Relaxed crystal structures

LaCuO3 (Cmme), relaxed in r2SCAN+U:
{"group": "Cmme", "cell": {"a": 5.461, "b": 6.056, "c": 8.46}, "sites": [["La", "4g", 0, 0.25, 0.1489], ["Cu", "4d", 0, 0, 0.5], ["O", "4a", 0.25, 0, 0], ["O", "8l", 0.25, 0, 0.3553]]}

LaCuO3 (Ibca), relaxed in r2SCAN+U:
{"group": "Ibca", "cell": {"a": 5.487, "b": 6.025, "c": 17.014}, "sites": [["La", "8e", 0, 0.25, 0.0738], ["Cu", "8c", 0.0619, 0, 0.25], ["O", "8d", 0.25, 0.0047, 0], ["O", "16f", 0.3111, 0.0048, 0.1784]]}

LaCuO3 (Cmce), no spin, relaxed in r2SCAN+U:
{"group": "Cmce", "cell": {"a": 16.918, "b": 6.021, "c": 5.479}, "sites": [["La", "8d", 0.1756, 0, 0], ["Cu", "8f", 0, 0.2367, 0.4376], ["O", "8e", 0.25, 0.2535, 0.25], ["O", "16g", 0.0719, 0.2324, 0.6893]]}

LaCuO3 (P21/c), relaxed in r2SCAN+U:
{"group": "P2_1/c", "cell": {"a": 8.94, "b": 5.479, "c": 6.02, "beta": 108.89}, "sites": [["La", "4e", 0.3512, -0.0002, 0.1786], ["Cu", "4e", 0.0008, 0.4371, 0.237], ["O", "4e", 0.4997, 0.25, 0.5033], ["O", "4e", 0.1443, 0.6892, 0.3124], ["O", "4e", 0.8568, 0.6884, 0.1529]]}

LaCuO3 (Cmcm), no spin, relaxed in r2SCAN+U:
{"group": "Cmcm", "cell": {"a": 5.831, "b": 18.855, "c": 5.436}, "sites": [["La", "4c", 0.5, 0.0877, 0.25], ["La", "4c", 0.5, 0.2728, 0.25], ["Cu", "4c", 0, 0.9948, 0.25], ["Cu", "4c", 0.5, 0.1685, 0.75], ["O", "8e", 0.2133, 0, 0], ["O", "16h", 0.2883, 0.1697, 0.9955]]}

LaCuO3 (C2/c), relaxed in r2SCAN+U:
{"group": "C2/c", "cell": {"a": 16.916, "b": 5.482, "c": 6.018, "beta": 90.77}, "sites": [["La", "8f", 0.9257, 0.7501, 0.997], ["Cu", "8f", 0.7496, 0.1849, 0.2366], ["O", "4e", 0, 0.0069, 0.25], ["O", "4e", 0, 0.5069, 0.25], ["O", "8f", 0.8216, 0.4362, 0.2246], ["O", "8f", 0.6779, 0.437, 0.2402]]}

LaCu2O4 (C2/m), relaxed in r2SCAN+U:
{"group": "I2/m", "cell": {"a": 5.405, "b": 10.933, "c": 6.279, "beta": 89.68}, "sites": [["La", "4g", 0, 0.2527, 0], ["Cu", "4i", 0.0372, 0, 0.2689], ["Cu", "4i", 0.539, 0, 0.2158], ["O", "8j", 0.2749, 0.1175, 0.2286], ["O", "8j", 0.7958, 0.1182, 0.2698]]}

LaCu2O4 (C2/m), relaxed in r2SCAN:
{"group": "I2/m", "cell": {"a": 5.409, "b": 10.913, "c": 6.316, "beta": 89.9}, "sites": [["La", "4g", 0, 0.2532, 0], ["Cu", "4i", 0.0242, 0, 0.2683], ["Cu", "4i", 0.5259, 0, 0.2177], ["O", "8j", 0.2632, 0.1171, 0.2365], ["O", "8j", 0.7837, 0.1178, 0.2622]]}

LaCu2O4 (Ima2), relaxed in r2SCAN+U:
{"group": "Ima2", "cell": {"a": 10.948, "b": 5.404, "c": 6.253}, "sites": [["La", "4a", 0, 0, 0], ["Cu", "4b", 0.25, 0.0435, 0.2699], ["Cu", "4b", 0.25, 0.5447, 0.2169], ["O", "8c", 0.1325, 0.2807, 0.2272], ["O", "8c", 0.1323, 0.8016, 0.2733]]}

LaCu2O4 (I41/a), relaxed in r2SCAN+U:
{"group": "I4_1/a", "origin": 2, "cell": {"a": 5.886, "c": 9.756}, "sites": [["La", "4b", 0, 0.25, 0.625], ["Cu", "8c", 0, 0, 0], ["O", "16f", 0.1423, 0.0261, 0.8254]]}

LaCu2O4 (Pmmm), relaxed in r2SCAN+U:
{"group": "Pmmm", "cell": {"a": 5.408, "b": 5.489, "c": 6.317}, "sites": [["La", "1a", 0, 0, 0], ["La", "1d", 0.5, 0, 0.5], ["Cu", "2r", 0, 0.5, 0.2728], ["Cu", "2t", 0.5, 0.5, 0.2211], ["O", "8A", 0.2407, 0.2649, 0.2532]]}
